Relaxed structures from a DFT study of a free-standing (-201) film of 6 cation layers cut from β (C2/m) Ga2O3; indexed on a 12.2 × 3.0 × 5.8 Å cell, at +2% biaxial strain, bare

They can include metastable forms, forms that only their symmetry keeps from distorting, and reference structures, such as a clean host or a free molecule. Many lattices were held, and may come from another functional. Learned potentials proposed many of the starting structures, and made any amorphous part.

A bulk crystal (Ga2O3), relaxed in r2SCAN+rVV10 with the lattice of the film's plane held:
{"group": "C2/m", "cell": {"a": 12.247, "b": 3.103, "c": 5.79, "beta": 101.79}, "sites": [["Ga", "4i", 0.0878, 0, 0.7983], ["Ga", "4i", 0.1599, 0.5, 0.3153], ["O", "4i", 0.0032, 0.5, 0.7447], ["O", "4i", 0.1631, 0, 0.1091], ["O", "4i", 0.1737, 0, 0.5649]]}

A film (12 Ga and 18 O atoms), relaxed in r2SCAN+rVV10:
30
Lattice="3.1029 0 0 1.5515 7.5188 0 0 0 26.6" pbc="T T F"
O 3.105 6.157 7.024
Ga 1.553 5.343 7.544
O 3.106 1.039 7.682
O 1.554 3.545 7.775
Ga 1.555 0.166 8.361
Ga 3.106 2.686 8.624
O 1.553 6.445 9.239
O 1.554 1.682 9.715
O 3.104 4.15 9.952
Ga 1.552 5.023 10.452
Ga 1.556 1.601 11.552
O 3.107 2.447 12.153
O 3.105 7.385 12.225
O 1.553 4.963 12.31
Ga 3.105 3.975 13.349
Ga 1.553 6.732 13.25
O 3.105 5.743 14.289
O 3.106 0.741 14.446
O 1.554 3.322 14.375
Ga 1.555 1.587 15.047
Ga 3.104 5.682 16.147
O 1.552 6.555 16.646
O 1.554 1.505 16.884
O 3.104 4.26 17.361
Ga 3.105 0.5 17.974
Ga 1.553 3.02 18.24
O 3.105 7.159 18.824
O 3.105 2.146 18.918
Ga 3.104 5.36 19.056
O 1.552 4.547 19.576
